Relaxed structures from a DFT study of a Ge dangling bond (backed by two Ge and one O) near the interface of HfO2 on Ge(001)

They can include metastable forms and reference structures, such as a clean host or a free molecule. Learned potentials proposed many of the starting structures, and made any amorphous part.

A periodic cell (Ge88H3Hf37O86, charge -1), relaxed in r2SCAN:
214
Lattice="11.3521 0 0 0 11.3521 0 -0.0988 -0.4446 27.7928" pbc="T T T"
Ge 0.424 2.473 0.499
Ge 8.234 5.569 0.546
Ge 5.895 7.968 0.507
Ge 2.655 -0.001 0.641
Ge 8.735 0.054 0.613
Ge 5.14 3.232 0.681
Ge 3.342 5.022 0.692
Ge 9.947 7.123 1.599
Ge 7.109 9.826 1.706
Ge 1.205 9.762 1.836
Ge 4.209 1.362 1.934
Ge 10.106 1.413 2.035
Ge 1.5 4.104 1.983
Ge 6.979 4.117 2.02
Ge 4.245 6.912 1.97
Ge 11.287 5.629 3.136
Ge 2.772 8.443 3.226
Ge 8.534 8.414 3.197
Ge 5.68 11.225 3.204
Ge 8.527 2.761 3.347
Ge 0.043 11.224 3.423
Ge 2.815 2.674 3.464
Ge 5.684 5.601 3.466
Ge 1.383 6.976 4.641
Ge 7.104 1.262 4.685
Ge 9.944 4.235 4.709
Ge 4.242 9.831 4.671
Ge 9.892 9.809 4.727
Ge 4.245 4.14 4.806
Ge 7.127 7.074 4.752
Ge 1.411 1.29 4.87
Ge 5.701 2.698 6.136
Ge 2.791 5.586 6.125
Ge -0.015 8.382 6.104
Ge 5.66 8.447 6.146
Ge 8.493 11.233 6.146
Ge 11.326 2.776 6.174
Ge 8.525 5.632 6.157
Ge 2.87 11.221 6.194
Ge 7.1 4.158 7.54
Ge 4.213 7.006 7.541
Ge 1.401 9.787 7.549
Ge 4.294 1.31 7.597
Ge 9.896 1.326 7.566
Ge 1.416 4.187 7.588
Ge 9.946 7.014 7.601
Ge 7.087 9.846 7.587
Ge -0.019 -0.125 8.948
Ge 5.637 5.568 8.937
Ge 5.696 -0.104 9.024
Ge 2.856 2.756 8.981
Ge 8.511 2.771 8.992
Ge 0.001 5.589 9.015
Ge 2.792 8.386 8.996
Ge 8.532 8.457 9.009
Ge 1.406 1.304 10.328
Ge 7.069 6.997 10.325
Ge 7.114 1.344 10.417
Ge 4.242 4.191 10.441
Ge 9.966 4.153 10.427
Ge 4.225 9.813 10.374
Ge 1.366 7.015 10.476
Ge 9.955 9.865 10.484
Ge 2.801 -0.099 11.748
Ge 8.53 5.652 11.743
Ge 0.034 2.664 11.814
Ge 5.683 2.744 11.824
Ge 5.628 8.364 11.754
Ge 8.58 0.012 11.878
Ge 2.743 5.555 11.875
Ge 0.002 8.447 11.974
Ge 7.283 4.078 13.135
Ge 7.051 9.893 13.064
Ge 4.159 1.348 13.168
Ge 4.193 6.961 13.235
Ge 1.325 4.125 13.305
Ge 1.481 9.915 13.341
Ge 10.044 1.332 13.422
Ge 9.893 6.982 13.352
Ge 5.892 5.621 14.303
Ge 5.509 -0.193 14.435
Ge 10.815 5.078 14.543
Ge 8.183 8.345 14.54
Ge 9.117 3.278 14.611
Ge 3.187 8.723 14.627
Ge 2.622 2.53 14.682
O 6.755 7.206 14.704
Ge 0.263 0.071 14.911
O 4.391 9.982 15.24
O 1.477 1.332 15.532
H 6.321 0.468 15.565
O 5.84 5.181 16.021
H 11.263 5.334 15.97
O 3.533 2.84 16.122
O 2.581 8.45 16.227
O 7.977 8.8 16.248
O 8.701 3 16.318
O 10.875 10.784 16.344
O 2.993 5.624 16.358
O 8.452 5.92 16.674
Hf 6.559 7.101 16.858
O 0.011 7.902 17.014
O 4.932 8.037 17.21
O 4.303 0.529 17.334
Hf 1.824 6.897 17.43
O 8.069 0.49 17.493
O 5.765 3.009 17.504
Hf 7.477 4.165 17.476
Hf 3.97 4.391 17.549
O 2.063 10.639 17.534
Hf 4.001 9.792 17.567
Hf 2.405 1.301 17.72
O 0.248 5.638 17.924
Hf 6.186 1.082 17.957
Hf 0.233 9.702 18.044
O 2.183 3.324 18.108
Hf 9.815 6.702 18.189
Hf 8.155 9.81 18.151
O 6.087 10.264 18.168
O 5.82 5.603 18.367
Hf 9.714 1.547 18.517
O 7.578 7.7 18.525
O 0.476 1.203 18.574
O 9.837 8.609 18.804
O 2.793 5.669 18.895
O 1.864 8.324 18.896
O 9.838 10.891 18.867
O 8.017 2.707 18.982
O 10.441 3.477 18.969
O 8.305 5.247 18.971
Hf 0.889 4.264 19.297
O 3.941 9.885 19.583
O 2.864 1.12 19.754
O 5.736 0.955 19.856
O 4.233 3.751 19.863
Hf 6.76 6.435 19.935
O 0.591 10.214 20.056
O 7.722 10.169 20.122
O 10.221 6.142 20.178
Hf 9.053 4.026 20.473
O 5.934 8.154 20.51
O 10.056 1.391 20.608
Hf 5.728 10.232 20.597
Hf 0.975 0.855 20.665
O 1.236 2.874 20.832
Hf 2.405 9.102 20.761
Hf 4.418 2.08 20.897
Hf 3.394 5.43 20.852
O 1.238 5.447 21.012
Hf 9.541 10.415 20.977
O 7.838 5.443 21.34
O 3.33 7.355 21.339
O 5.355 5.779 21.479
O 10.449 3.94 21.922
Hf 10.976 6.747 21.943
O 9.522 8.587 21.896
O 2.008 10.848 21.996
O 8.052 3.025 22.056
O 0.884 8.331 22.141
O 4.159 9.549 22.05
O 5.419 0.329 22.22
O 8.351 0.154 22.341
O 10.9 -0.112 22.358
Hf 5.151 7.763 22.413
O 3.208 1.754 22.48
O 5.339 3.15 22.486
O 3.043 4.391 22.534
Hf 1.019 3.9 22.637
O 6.734 9.234 22.702
Hf 9.665 1.866 22.75
Hf 6.76 4.508 22.77
Hf 3.642 -0.115 23.31
O 0.343 2.074 23.412
O 9.541 6.45 23.366
O 6.765 6.709 23.378
O 0.656 5.734 23.527
Hf 0.595 9.896 23.459
Hf 8.371 8.212 23.639
Hf 6.802 -0.159 23.741
Hf 3.87 3.204 23.982
O 4.601 7.5 24.338
O 2.427 9.885 24.32
O 9.541 3.417 24.432
O 10.311 9.087 24.421
O 9.211 1 24.591
O 5.007 10.439 24.62
O 6.654 1.663 24.724
O 1.888 3.699 24.669
O 7.374 4.548 24.729
O 4.884 4.741 24.774
O 3.121 1.4 24.923
O 7.947 9.892 24.88
O 0.265 -0.109 25.119
Hf 9.371 5.387 25.083
Hf 1.145 1.733 25.258
Hf 6.082 6.318 25.308
Hf 1.467 5.74 25.456
O 8.125 7.013 25.463
Hf 8.199 2.475 25.628
Hf 3.681 8.889 25.581
Hf 9.687 10.662 25.573
O 2.195 7.534 25.706
O 11.01 5.752 26.163
O 11.225 2.499 26.663
O 5.235 7.814 26.66
O 8.626 4.146 26.939
O 2.594 4.956 26.933
O 8.449 0.671 26.969
H 5.504 2.415 27.049
O 3.397 9.964 27.245
O 9.809 9.84 27.512
O 1.564 0.86 27.595
O 6.717 6.069 27.616
Ge 11.058 8.279 27.703

A periodic cell (Ge88H3Hf37O86, charge +1), relaxed in r2SCAN:
214
Lattice="11.3521 0 0 0 11.3521 0 -0.0988 -0.4446 27.7928" pbc="T T T"
Ge 0.416 2.476 0.484
Ge 8.145 5.494 0.522
Ge 5.876 7.955 0.488
Ge 11.003 8.778 0.493
Ge 8.745 -0.007 0.637
Ge 2.751 0.093 0.575
Ge 5.134 3.235 0.63
Ge 3.334 5.022 0.658
Ge 9.804 6.943 1.691
Ge 7.095 9.794 1.696
Ge 1.394 9.887 1.884
Ge 4.253 1.394 1.954
Ge 10.113 1.395 2.02
Ge 1.512 4.088 1.963
Ge 6.946 4.068 2.041
Ge 4.254 6.882 1.959
Ge 11.327 5.583 3.17
Ge 8.504 8.444 3.238
Ge 5.698 11.22 3.207
Ge 8.521 2.727 3.346
Ge 2.807 8.389 3.251
Ge 0.006 11.23 3.447
Ge 2.822 2.679 3.463
Ge 5.674 5.578 3.47
Ge 7.107 1.246 4.703
Ge 9.933 4.199 4.715
Ge 1.381 6.968 4.665
Ge 4.262 9.831 4.676
Ge 4.247 4.127 4.823
Ge 7.121 7.024 4.769
Ge 9.903 9.787 4.759
Ge 1.446 1.278 4.869
Ge 2.798 5.574 6.136
Ge -0.007 8.365 6.135
Ge 5.703 2.687 6.151
Ge 11.328 2.751 6.174
Ge 8.534 5.606 6.173
Ge 5.67 8.44 6.151
Ge 2.884 11.205 6.207
Ge 8.497 11.228 6.166
Ge 4.219 6.992 7.55
Ge 4.303 1.299 7.611
Ge 9.904 1.315 7.581
Ge 7.102 4.141 7.555
Ge 1.425 4.169 7.59
Ge 9.95 6.994 7.618
Ge 1.41 9.779 7.563
Ge 7.095 9.831 7.599
Ge 5.645 5.56 8.948
Ge -0.01 -0.133 8.961
Ge 5.701 -0.115 9.036
Ge 2.862 2.745 8.991
Ge 8.518 2.764 9.006
Ge 0.007 5.568 9.022
Ge 2.804 8.378 9.005
Ge 8.534 8.44 9.023
Ge 1.411 1.297 10.34
Ge 7.073 6.985 10.342
Ge 7.122 1.333 10.425
Ge 9.973 4.145 10.439
Ge 4.249 4.183 10.448
Ge 4.232 9.803 10.384
Ge 1.373 7.002 10.477
Ge 9.958 9.855 10.492
Ge 2.809 -0.104 11.757
Ge 0.039 2.661 11.824
Ge 5.693 2.739 11.832
Ge 8.538 5.643 11.759
Ge 5.631 8.356 11.767
Ge 8.585 0.003 11.887
Ge 2.75 5.55 11.882
Ge 0.007 8.435 11.977
Ge 7.293 4.069 13.148
Ge 7.053 9.888 13.07
Ge 4.166 1.348 13.172
Ge 4.193 6.957 13.245
Ge 1.327 4.127 13.31
Ge 1.485 9.907 13.337
Ge 10.047 1.329 13.425
Ge 9.898 6.978 13.364
Ge 5.9 5.622 14.305
Ge 5.509 -0.197 14.437
Ge 8.19 8.345 14.549
Ge 9.129 3.272 14.63
Ge 10.822 5.078 14.561
Ge 3.18 8.718 14.638
Ge 2.626 2.535 14.682
O 6.76 7.21 14.698
Ge 0.27 0.07 14.902
O 4.372 9.993 15.23
O 1.48 1.334 15.517
H 6.322 0.458 15.568
O 5.837 5.187 16.018
H 11.272 5.332 15.989
O 3.517 2.854 16.13
O 2.556 8.466 16.233
O 8.724 2.997 16.34
O 7.98 8.805 16.251
O 10.871 10.794 16.328
O 2.978 5.647 16.37
O 8.442 5.927 16.669
Hf 6.548 7.111 16.857
O -0.029 7.921 17.026
O 4.932 8.072 17.178
O 4.296 0.539 17.324
Hf 1.793 6.911 17.438
O 8.044 0.5 17.474
O 5.754 3.029 17.507
Hf 7.47 4.177 17.467
O 2.05 10.657 17.543
Hf 3.951 4.41 17.559
Hf 3.986 9.813 17.564
Hf 2.395 1.323 17.714
O 0.22 5.655 17.929
Hf 6.173 1.103 17.955
Hf 0.216 9.722 18.043
O 2.165 3.345 18.112
Hf 9.789 6.732 18.197
Hf 8.138 9.827 18.15
O 6.075 10.277 18.203
O 5.795 5.629 18.361
Hf 9.701 1.567 18.482
O 7.575 7.706 18.522
O 0.471 1.224 18.57
O 9.831 10.913 18.818
O 2.76 5.688 18.906
O 1.831 8.343 18.9
O 9.825 8.634 18.858
O 8.005 2.708 18.98
O 10.427 3.485 18.971
O 8.282 5.252 18.969
Hf 0.869 4.285 19.303
O 3.925 9.896 19.576
O 2.859 1.14 19.748
O 5.726 0.979 19.855
O 4.218 3.778 19.867
Hf 6.742 6.439 19.932
O 0.541 10.234 20.07
O 7.734 10.196 20.128
O 10.192 6.152 20.18
Hf 9.027 4.023 20.466
O 5.938 8.17 20.51
O 10.057 1.378 20.594
Hf 5.727 10.25 20.57
Hf 0.976 0.886 20.656
O 1.24 2.904 20.838
Hf 2.393 9.118 20.752
Hf 4.409 2.101 20.888
Hf 3.372 5.45 20.858
Hf 9.58 10.407 20.932
O 1.207 5.476 21.035
O 7.809 5.431 21.335
O 3.322 7.377 21.331
O 5.335 5.796 21.48
O 10.43 3.924 21.904
Hf 10.948 6.782 21.926
O 9.531 8.595 21.896
O 4.16 9.568 22.04
O 2.004 10.864 21.985
O 8.044 3.018 22.074
O 0.887 8.34 22.139
O 5.421 0.344 22.214
O 10.888 -0.115 22.365
O 8.363 0.155 22.354
Hf 5.142 7.778 22.399
O 3.207 1.772 22.478
O 5.318 3.166 22.491
Hf 0.981 3.932 22.644
O 3.008 4.43 22.555
Hf 9.671 1.842 22.713
O 6.733 9.238 22.714
Hf 6.755 4.503 22.778
Hf 3.643 -0.101 23.286
O 9.499 6.466 23.335
O 0.358 2.066 23.372
O 6.753 6.716 23.376
Hf 0.598 9.901 23.448
O 0.576 5.755 23.571
Hf 8.364 8.238 23.626
Hf 6.805 -0.151 23.717
Hf 3.835 3.232 23.97
O 4.577 7.502 24.334
O 2.436 9.895 24.304
O 9.606 3.464 24.436
O 10.329 9.075 24.432
O 9.304 1.019 24.609
O 4.999 10.452 24.616
O 6.735 1.658 24.729
O 1.843 3.735 24.687
O 7.418 4.554 24.739
O 4.911 4.734 24.769
O 3.095 1.43 24.921
O 7.971 9.918 24.873
O 0.292 -0.119 25.134
Hf 9.395 5.445 25.053
Hf 1.123 1.757 25.219
Hf 6.081 6.325 25.283
Hf 1.418 5.813 25.474
O 8.117 7.029 25.464
Hf 3.691 8.912 25.548
Hf 8.275 2.51 25.59
Hf 9.715 10.658 25.566
O 2.158 7.597 25.742
O 10.972 5.91 26.23
O 11.186 2.485 26.665
O 5.238 7.819 26.651
O 2.571 5.002 26.927
O 8.524 0.551 26.979
H 5.522 2.379 27.022
O 8.656 4.117 26.968
O 3.467 9.991 27.244
O 1.58 0.886 27.585
O 6.694 6.047 27.607
O 9.896 9.687 27.568

A periodic cell (Ge88H3Hf37O86, net moment 1 μB), relaxed in r2SCAN:
214
Lattice="11.3521 0 0 0 11.3521 0 -0.0988 -0.4446 27.7928" pbc="T T T"
Ge 11.1 8.733 0.234
Ge 0.414 2.475 0.488
Ge 8.186 5.526 0.533
Ge 5.886 7.96 0.496
Ge 8.759 0.003 0.63
Ge 2.712 0.058 0.601
Ge 5.138 3.24 0.656
Ge 3.335 5.025 0.67
Ge 9.851 7.027 1.658
Ge 7.103 9.807 1.7
Ge 4.235 1.384 1.946
Ge 1.319 9.859 1.875
Ge 10.111 1.403 2.03
Ge 1.503 4.099 1.967
Ge 6.961 4.095 2.036
Ge 4.247 6.898 1.961
Ge 11.307 5.608 3.153
Ge 2.789 8.415 3.239
Ge 8.508 8.427 3.226
Ge 5.691 11.224 3.203
Ge 8.523 2.743 3.346
Ge 0.026 11.235 3.446
Ge 2.814 2.679 3.461
Ge 5.675 5.593 3.469
Ge 7.104 1.256 4.695
Ge 9.934 4.221 4.711
Ge 1.378 6.976 4.655
Ge 4.249 9.837 4.672
Ge 9.895 9.799 4.743
Ge 4.241 4.136 4.814
Ge 7.115 7.052 4.768
Ge 1.427 1.295 4.877
Ge 5.699 2.694 6.142
Ge 2.792 5.583 6.131
Ge -0.015 8.377 6.121
Ge 11.325 2.772 6.178
Ge 8.525 5.622 6.166
Ge 5.657 8.447 6.153
Ge 2.875 11.217 6.202
Ge 8.494 11.231 6.155
Ge 7.097 4.152 7.548
Ge 4.21 7.003 7.549
Ge 4.296 1.308 7.605
Ge 9.896 1.324 7.573
Ge 1.416 4.185 7.593
Ge 9.944 7.007 7.611
Ge 1.403 9.787 7.556
Ge 7.087 9.843 7.594
Ge 5.638 5.566 8.943
Ge -0.018 -0.125 8.954
Ge 5.696 -0.106 9.031
Ge 2.856 2.753 8.986
Ge 8.511 2.769 8.998
Ge 0.001 5.584 9.021
Ge 2.793 8.386 9.003
Ge 8.529 8.451 9.016
Ge 1.406 1.303 10.334
Ge 7.068 6.994 10.334
Ge 7.114 1.343 10.422
Ge 4.242 4.191 10.445
Ge 9.966 4.151 10.433
Ge 4.226 9.811 10.38
Ge 1.365 7.013 10.479
Ge 9.953 9.864 10.487
Ge 2.802 -0.099 11.752
Ge 0.034 2.665 11.819
Ge 5.685 2.745 11.829
Ge 8.531 5.649 11.751
Ge 5.627 8.363 11.761
Ge 8.58 0.01 11.883
Ge 2.743 5.556 11.879
Ge 0 8.446 11.977
Ge 7.285 4.076 13.143
Ge 7.05 9.892 13.068
Ge 4.158 1.35 13.17
Ge 4.19 6.961 13.241
Ge 1.323 4.127 13.308
Ge 1.48 9.915 13.34
Ge 10.044 1.332 13.423
Ge 9.893 6.982 13.357
Ge 5.895 5.625 14.305
Ge 5.506 -0.193 14.435
Ge 8.186 8.348 14.546
Ge 9.121 3.276 14.62
Ge 10.816 5.08 14.551
Ge 3.18 8.723 14.633
Ge 2.622 2.535 14.683
O 6.758 7.21 14.703
Ge 0.265 0.073 14.907
O 4.377 9.991 15.235
O 1.478 1.335 15.527
H 6.316 0.468 15.566
O 5.836 5.186 16.02
H 11.264 5.335 15.978
O 3.527 2.85 16.124
O 2.566 8.46 16.232
O 8.711 2.998 16.328
O 7.98 8.804 16.253
O 10.873 10.791 16.337
O 2.983 5.637 16.363
O 8.446 5.924 16.672
Hf 6.555 7.106 16.858
O -0.015 7.913 17.023
O 4.934 8.059 17.192
O 4.3 0.534 17.33
Hf 1.806 6.904 17.434
O 8.055 0.494 17.485
O 5.76 3.021 17.507
Hf 7.474 4.171 17.471
O 2.055 10.648 17.541
Hf 3.961 4.403 17.552
Hf 3.992 9.803 17.563
Hf 2.4 1.312 17.72
O 0.232 5.647 17.926
Hf 6.18 1.095 17.957
Hf 0.223 9.713 18.045
O 2.175 3.335 18.11
Hf 9.801 6.719 18.195
Hf 8.146 9.818 18.154
O 6.081 10.271 18.196
O 5.806 5.617 18.364
Hf 9.708 1.556 18.501
O 7.578 7.702 18.525
O 0.475 1.213 18.575
O 9.831 8.621 18.843
O 9.834 10.901 18.84
O 2.777 5.679 18.899
O 1.843 8.333 18.899
O 8.012 2.706 18.981
O 10.434 3.479 18.971
O 8.292 5.249 18.971
Hf 0.879 4.275 19.299
O 3.93 9.889 19.577
O 2.863 1.13 19.753
O 5.731 0.969 19.857
O 4.227 3.765 19.868
Hf 6.751 6.435 19.934
O 0.56 10.224 20.067
O 7.732 10.184 20.131
O 10.206 6.142 20.179
Hf 9.041 4.025 20.47
O 5.939 8.162 20.511
O 10.061 1.379 20.604
Hf 5.726 10.24 20.577
Hf 0.977 0.87 20.665
O 1.239 2.889 20.834
Hf 2.399 9.108 20.755
Hf 4.414 2.091 20.895
Hf 3.383 5.44 20.854
O 1.224 5.46 21.021
Hf 9.569 10.403 20.953
O 7.824 5.437 21.339
O 3.328 7.366 21.333
O 5.345 5.786 21.48
O 10.439 3.935 21.915
Hf 10.961 6.761 21.935
O 9.53 8.584 21.901
O 4.164 9.558 22.041
O 2.009 10.853 21.989
O 8.048 3.018 22.061
O 0.888 8.331 22.136
O 5.423 0.334 22.217
O 10.896 -0.124 22.366
O 8.363 0.15 22.354
Hf 5.147 7.769 22.406
O 3.206 1.76 22.478
O 5.328 3.155 22.499
O 3.025 4.409 22.544
Hf 0.998 3.915 22.638
Hf 9.666 1.847 22.733
O 6.738 9.228 22.716
Hf 6.761 4.501 22.775
Hf 3.645 -0.111 23.296
O 0.352 2.064 23.386
O 9.52 6.449 23.354
O 6.757 6.709 23.379
O 0.623 5.747 23.544
Hf 0.6 9.889 23.453
Hf 8.37 8.217 23.638
Hf 6.804 -0.169 23.728
Hf 3.845 3.22 23.978
O 4.582 7.495 24.334
O 2.438 9.881 24.304
O 9.566 3.432 24.432
O 10.332 9.065 24.435
O 9.292 0.999 24.608
O 5.004 10.442 24.618
O 6.724 1.642 24.735
O 1.857 3.715 24.678
O 7.389 4.553 24.734
O 4.886 4.733 24.785
O 3.104 1.413 24.921
O 7.971 9.9 24.878
O 0.293 -0.129 25.13
Hf 9.372 5.408 25.07
Hf 1.129 1.74 25.234
Hf 6.077 6.315 25.295
Hf 1.436 5.779 25.463
O 8.119 7.018 25.467
Hf 8.262 2.464 25.625
Hf 3.683 8.895 25.564
Hf 9.715 10.644 25.575
O 2.165 7.57 25.73
O 10.985 5.823 26.192
O 11.189 2.478 26.659
O 5.234 7.813 26.654
O 2.579 4.979 26.925
O 8.508 0.592 26.977
H 5.519 2.399 27.039
O 8.641 4.124 26.955
O 3.434 9.984 27.237
O 9.869 9.747 27.545
O 1.575 0.882 27.587
O 6.703 6.053 27.611

A periodic cell (Ge88H3Hf37O86, charge +1), relaxed in HSE06:
214
Lattice="11.3521 0 0 0 11.3521 0 -0.0988 -0.4446 27.7928" pbc="T T T"
Ge 0.432 2.46 0.496
Ge 8.133 5.483 0.518
Ge 5.878 7.952 0.485
Ge 2.766 0.085 0.574
Ge 5.123 3.234 0.643
Ge 10.962 8.808 0.606
Ge 8.745 11.324 0.643
Ge 3.326 5.022 0.666
Ge 9.796 6.906 1.712
Ge 7.097 9.78 1.706
Ge 1.425 9.89 1.91
Ge 4.258 1.384 1.965
Ge 10.118 1.382 2.021
Ge 1.519 4.074 1.976
Ge 6.946 4.06 2.049
Ge 4.263 6.874 1.962
Ge 11.337 5.566 3.185
Ge 8.507 8.43 3.248
Ge 5.706 11.21 3.213
Ge 8.53 2.717 3.344
Ge 2.818 8.37 3.267
Ge 2.831 2.669 3.474
Ge 5.678 5.571 3.475
Ge 0.015 11.223 3.456
Ge 7.113 1.241 4.704
Ge 9.934 4.19 4.72
Ge 1.384 6.958 4.676
Ge 4.265 9.824 4.68
Ge 4.252 4.121 4.83
Ge 7.123 7.016 4.778
Ge 9.907 9.78 4.765
Ge 1.449 1.274 4.88
Ge 2.803 5.566 6.142
Ge -0.004 8.358 6.139
Ge -0.019 2.746 6.178
Ge 5.71 2.678 6.152
Ge 8.539 5.598 6.178
Ge 5.672 8.432 6.155
Ge 2.89 11.197 6.212
Ge 8.502 11.222 6.165
Ge 4.306 1.295 7.612
Ge 9.906 1.31 7.582
Ge 7.104 4.135 7.555
Ge 1.425 4.164 7.593
Ge 4.221 6.989 7.552
Ge 9.952 6.989 7.622
Ge 1.413 9.773 7.565
Ge 7.097 9.829 7.597
Ge 5.647 5.553 8.944
Ge -0.009 -0.138 8.958
Ge 5.705 -0.121 9.034
Ge 2.863 2.739 8.989
Ge 8.521 2.759 9.004
Ge 0.014 5.565 9.022
Ge 2.806 8.373 9.008
Ge 8.536 8.44 9.018
Ge 1.413 1.291 10.336
Ge 7.072 6.985 10.331
Ge 7.123 1.33 10.421
Ge 9.977 4.141 10.434
Ge 4.246 4.182 10.443
Ge 4.235 9.802 10.384
Ge 1.376 6.998 10.479
Ge 9.96 9.852 10.487
Ge 8.546 5.65 11.739
Ge 2.811 -0.108 11.753
Ge 0.039 2.654 11.816
Ge 5.689 2.735 11.817
Ge 5.634 8.351 11.761
Ge 8.588 0.002 11.88
Ge 2.753 5.546 11.883
Ge 0.009 8.434 11.969
Ge 7.292 4.074 13.111
Ge 7.056 9.885 13.059
Ge 4.167 1.349 13.166
Ge 4.2 6.955 13.246
Ge 1.328 4.117 13.302
Ge 1.485 9.9 13.332
Ge 10.048 1.325 13.418
Ge 9.899 6.98 13.351
Ge 5.922 5.627 14.292
Ge 5.507 -0.204 14.424
Ge 10.813 5.068 14.538
Ge 8.196 8.347 14.539
Ge 9.108 3.274 14.594
Ge 3.18 8.712 14.637
Ge 2.619 2.524 14.679
O 6.776 7.209 14.681
Ge 0.271 0.06 14.891
O 4.359 9.998 15.206
O 1.476 1.321 15.498
H 6.328 0.444 15.553
O 5.87 5.187 15.998
H 11.26 5.32 15.967
O 3.487 2.843 16.137
O 2.567 8.455 16.233
O 7.99 8.807 16.237
O 8.666 3.016 16.288
O 10.889 10.765 16.311
O 2.985 5.64 16.383
O 8.45 5.938 16.669
Hf 6.56 7.114 16.839
O -0.015 7.904 17.018
O 4.957 8.097 17.144
O 4.299 0.541 17.317
Hf 1.793 6.903 17.438
O 8.049 0.503 17.486
O 5.744 3.034 17.507
Hf 7.457 4.185 17.455
Hf 3.996 9.82 17.548
O 2.056 10.655 17.539
Hf 3.936 4.396 17.571
Hf 2.391 1.317 17.703
O 0.22 5.642 17.925
Hf 6.175 1.108 17.952
Hf 0.221 9.708 18.036
O 2.162 3.336 18.123
Hf 8.143 9.824 18.147
Hf 9.795 6.72 18.182
O 6.077 10.291 18.207
O 5.797 5.637 18.343
Hf 9.698 1.56 18.505
O 7.565 7.715 18.513
O 0.467 1.224 18.565
O 9.822 8.627 18.813
O 9.832 10.904 18.825
O 2.747 5.679 18.913
O 1.817 8.333 18.901
O 8.004 2.72 18.968
O 10.42 3.481 18.972
O 8.278 5.26 18.96
Hf 0.864 4.279 19.306
O 3.926 9.879 19.561
O 2.856 1.138 19.741
O 5.717 0.985 19.847
O 4.212 3.785 19.867
Hf 6.739 6.446 19.916
O 0.552 10.234 20.061
O 7.733 10.202 20.122
O 10.191 6.15 20.18
Hf 9.02 4.035 20.459
O 5.945 8.176 20.513
Hf 0.98 0.88 20.639
O 10.044 1.371 20.59
Hf 5.722 10.254 20.55
Hf 2.393 9.119 20.743
O 1.236 2.897 20.84
Hf 4.403 2.105 20.881
Hf 3.368 5.455 20.859
Hf 9.566 10.432 20.942
O 1.201 5.47 21.039
O 7.793 5.433 21.321
O 3.321 7.38 21.338
O 5.331 5.807 21.468
O 10.427 3.904 21.894
Hf 10.95 6.794 21.92
O 9.539 8.615 21.895
O 4.163 9.574 22.023
O 2.005 10.863 21.979
O 8.045 3.034 22.075
O 0.887 8.349 22.138
O 5.421 0.341 22.204
O 10.898 -0.094 22.355
O 8.367 0.167 22.357
Hf 5.146 7.785 22.391
O 3.216 1.77 22.476
O 5.315 3.172 22.473
O 3.003 4.424 22.545
Hf 0.976 3.937 22.64
Hf 9.677 1.859 22.71
O 6.738 9.242 22.721
Hf 6.743 4.515 22.768
Hf 3.643 -0.105 23.276
O 9.5 6.487 23.324
O 0.354 2.085 23.385
O 6.753 6.716 23.365
Hf 0.596 9.915 23.441
O 0.559 5.751 23.573
Hf 8.371 8.255 23.622
Hf 6.799 -0.147 23.712
Hf 3.839 3.233 23.955
O 4.596 7.517 24.333
O 2.433 9.9 24.303
O 9.614 3.485 24.434
O 10.325 9.101 24.426
O 9.293 1.046 24.614
O 4.994 10.459 24.608
O 6.723 1.664 24.724
O 1.854 3.746 24.681
O 7.429 4.556 24.73
O 4.934 4.74 24.728
O 3.095 1.443 24.914
O 7.975 9.934 24.865
Hf 9.406 5.462 25.038
O 0.286 -0.103 25.128
Hf 1.128 1.77 25.217
Hf 6.087 6.335 25.27
O 8.114 7.036 25.447
Hf 1.419 5.811 25.477
Hf 3.692 8.912 25.542
Hf 8.253 2.552 25.559
Hf 9.708 10.684 25.561
O 2.172 7.587 25.728
O 10.97 5.927 26.223
O 11.228 2.494 26.685
O 5.239 7.814 26.653
O 2.563 5.008 26.94
O 8.526 0.514 26.987
H 5.503 2.373 27.032
O 8.646 4.116 26.966
O 3.469 9.979 27.245
O 1.58 0.861 27.61
O 6.708 6.058 27.613
O 9.9 9.661 27.584
